Relaxed structures from a DFT study of W(OH) adsorbed on W(110)

They can include metastable forms and reference structures, such as a clean host or a free molecule. Learned potentials proposed many of the starting structures, and made any amorphous part.

A slab (HOW65), relaxed in rev-vdW-DF2 with the first 32 atoms held:
67
Lattice="10.9878 0 0 -3.6626 10.3594 0 0 0 25" pbc="T T F"
W 0 0 6
W 2.747 0 6
W 5.494 0 6
W 8.241 0 6
W -0.916 2.59 6
W 1.831 2.59 6
W 4.578 2.59 6
W 7.325 2.59 6
W -1.831 5.18 6
W 0.916 5.18 6
W 3.663 5.18 6
W 6.41 5.18 6
W -2.747 7.769 6
W 0 7.769 6
W 2.747 7.769 6
W 5.494 7.769 6
W 0.916 1.295 8.243
W 3.663 1.295 8.243
W 6.41 1.295 8.243
W 9.156 1.295 8.243
W 0 3.885 8.243
W 2.747 3.885 8.243
W 5.494 3.885 8.243
W 8.241 3.885 8.243
W -0.916 6.475 8.243
W 1.831 6.475 8.243
W 4.578 6.475 8.243
W 7.325 6.475 8.243
W -1.831 9.064 8.243
W 0.916 9.064 8.243
W 3.663 9.064 8.243
W 6.41 9.064 8.243
W 0.02 0.029 10.456
W 8.248 0.005 10.492
W 1.832 2.591 10.493
W 4.586 2.579 10.491
W 7.325 2.589 10.49
W 10.064 2.602 10.491
W 0.903 5.183 10.491
W 3.644 5.154 10.459
W 6.404 5.173 10.49
W 9.141 5.191 10.498
W -2.745 7.778 10.492
W 0 7.77 10.49
W 2.742 7.762 10.49
W 5.494 7.769 10.476
W 1.847 10.348 10.498
W -0.902 10.356 10.491
W 0.918 1.298 12.633
W 2.743 3.879 12.635
W 4.533 6.411 12.646
W 3.669 1.29 12.658
W 6.416 1.275 12.666
W 9.138 1.328 12.662
W -0.007 3.89 12.658
W 5.512 3.852 12.661
W 8.234 3.905 12.666
W -0.937 6.474 12.666
W 1.794 6.481 12.661
W -1.794 9.058 12.662
W 0.937 9.065 12.666
W 6.452 9.124 12.653
W 7.273 6.512 12.765
W 3.715 9.028 12.765
W 5.498 7.781 14.541
O 5.505 7.803 16.447
H 5.926 8.414 17.073

A slab (HOW65), relaxed in rev-vdW-DF2 with the first 32 atoms held:
67
Lattice="10.9878 0 0 -3.6626 10.3594 0 0 0 25" pbc="T T F"
W 0 0 6
W 2.747 0 6
W 5.494 0 6
W 8.241 0 6
W -0.916 2.59 6
W 1.831 2.59 6
W 4.578 2.59 6
W 7.325 2.59 6
W -1.831 5.18 6
W 0.916 5.18 6
W 3.663 5.18 6
W 6.41 5.18 6
W -2.747 7.769 6
W 0 7.769 6
W 2.747 7.769 6
W 5.494 7.769 6
W 0.916 1.295 8.243
W 3.663 1.295 8.243
W 6.41 1.295 8.243
W 9.156 1.295 8.243
W 0 3.885 8.243
W 2.747 3.885 8.243
W 5.494 3.885 8.243
W 8.241 3.885 8.243
W -0.916 6.475 8.243
W 1.831 6.475 8.243
W 4.578 6.475 8.243
W 7.325 6.475 8.243
W -1.831 9.064 8.243
W 0.916 9.064 8.243
W 3.663 9.064 8.243
W 6.41 9.064 8.243
W 2.752 0.006 10.491
W 5.512 0.026 10.458
W -0.908 2.578 10.491
W 1.831 2.59 10.49
W 4.571 2.601 10.491
W 7.324 2.589 10.493
W 0.908 5.174 10.492
W 3.647 5.191 10.498
W 6.396 5.183 10.491
W 9.136 5.151 10.457
W 0 7.769 10.476
W 2.752 7.777 10.49
W 5.494 7.769 10.49
W 8.238 7.761 10.492
W -3.647 10.348 10.498
W 4.591 10.356 10.491
W 6.413 1.3 12.635
W 8.238 3.881 12.633
W 0.96 9.127 12.646
W 0.922 1.274 12.666
W 3.644 1.328 12.661
W 9.164 1.29 12.658
W 0.018 3.852 12.662
W 2.74 3.904 12.666
W 5.487 3.89 12.658
W -0.958 6.414 12.654
W 4.557 6.474 12.666
W 7.288 6.481 12.662
W 3.7 9.058 12.661
W 6.431 9.065 12.666
W 1.778 6.511 12.766
W -1.779 9.026 12.765
W -0.001 7.757 14.541
O 0.004 7.737 16.447
H -0.406 7.123 17.079

A slab (HOW65), relaxed in rev-vdW-DF2 with the first 32 atoms held:
67
Lattice="10.9878 0 0 -3.6626 10.3594 0 0 0 25" pbc="T T F"
W 0 0 6
W 2.747 0 6
W 5.494 0 6
W 8.241 0 6
W -0.916 2.59 6
W 1.831 2.59 6
W 4.578 2.59 6
W 7.325 2.59 6
W -1.831 5.18 6
W 0.916 5.18 6
W 3.663 5.18 6
W 6.41 5.18 6
W -2.747 7.769 6
W 0 7.769 6
W 2.747 7.769 6
W 5.494 7.769 6
W 0.916 1.295 8.243
W 3.663 1.295 8.243
W 6.41 1.295 8.243
W 9.156 1.295 8.243
W 0 3.885 8.243
W 2.747 3.885 8.243
W 5.494 3.885 8.243
W 8.241 3.885 8.243
W -0.916 6.475 8.243
W 1.831 6.475 8.243
W 4.578 6.475 8.243
W 7.325 6.475 8.243
W -1.831 9.064 8.243
W 0.916 9.064 8.243
W 3.663 9.064 8.243
W 6.41 9.064 8.243
W 10.984 0.006 10.501
W -0.902 2.616 10.455
W 1.84 2.585 10.494
W 4.589 2.582 10.495
W 7.334 2.597 10.486
W 0.914 5.18 10.496
W 3.67 5.172 10.493
W 6.411 5.179 10.489
W 9.151 5.19 10.489
W 2.726 7.745 10.452
W -0.011 7.773 10.49
W 5.487 7.769 10.496
W 8.223 7.781 10.498
W 1.83 10.348 10.49
W -0.914 10.358 10.491
W 4.585 10.357 10.476
W -0.004 3.882 12.637
W 1.83 6.476 12.634
W 0.942 1.304 12.657
W 3.683 1.304 12.671
W 6.426 1.299 12.732
W 9.169 1.325 12.671
W 2.746 3.884 12.665
W 5.494 3.865 12.667
W 8.218 3.897 12.662
W 4.581 6.442 12.652
W -0.92 6.482 12.653
W 7.321 6.47 12.655
W 3.64 9.033 12.661
W -1.823 9.076 12.656
W 0.9 9.084 12.667
W 6.426 9.054 12.805
W 4.603 10.301 14.539
O 6.256 9.202 15.019
H 7.044 9.668 15.362

A slab (HOW65), relaxed in rev-vdW-DF2 with the first 32 atoms held:
67
Lattice="10.9878 0 0 -3.6626 10.3594 0 0 0 25" pbc="T T F"
W 0 0 6
W 2.747 0 6
W 5.494 0 6
W 8.241 0 6
W -0.916 2.59 6
W 1.831 2.59 6
W 4.578 2.59 6
W 7.325 2.59 6
W -1.831 5.18 6
W 0.916 5.18 6
W 3.663 5.18 6
W 6.41 5.18 6
W -2.747 7.769 6
W 0 7.769 6
W 2.747 7.769 6
W 5.494 7.769 6
W 0.916 1.295 8.243
W 3.663 1.295 8.243
W 6.41 1.295 8.243
W 9.156 1.295 8.243
W 0 3.885 8.243
W 2.747 3.885 8.243
W 5.494 3.885 8.243
W 8.241 3.885 8.243
W -0.916 6.475 8.243
W 1.831 6.475 8.243
W 4.578 6.475 8.243
W 7.325 6.475 8.243
W -1.831 9.064 8.243
W 0.916 9.064 8.243
W 3.663 9.064 8.243
W 6.41 9.064 8.243
W 5.478 0.011 10.498
W 8.228 0.003 10.491
W 1.831 2.59 10.476
W 4.581 2.599 10.492
W 7.325 2.59 10.49
W 10.067 2.582 10.49
W -1.815 5.168 10.498
W 0.923 5.185 10.492
W 3.683 5.208 10.457
W 6.423 5.176 10.491
W -2.74 7.758 10.491
W 0 7.769 10.49
W 2.739 7.781 10.491
W 5.495 7.771 10.493
W 7.307 10.333 10.459
W -0.921 10.352 10.49
W 0.871 1.232 12.645
W 4.58 6.478 12.633
W 6.406 9.059 12.635
W 6.389 1.294 12.666
W 9.119 1.301 12.661
W 2.789 3.945 12.653
W 5.531 3.878 12.662
W 8.262 3.885 12.666
W -0.909 6.455 12.666
W 1.813 6.507 12.662
W 7.332 6.469 12.658
W -1.813 9.031 12.661
W 0.909 9.085 12.666
W 3.655 9.069 12.658
W 3.61 1.333 12.765
W 0.053 3.847 12.765
W 1.837 2.596 14.541
O 1.842 2.6 16.446
H 2.263 3.202 17.081
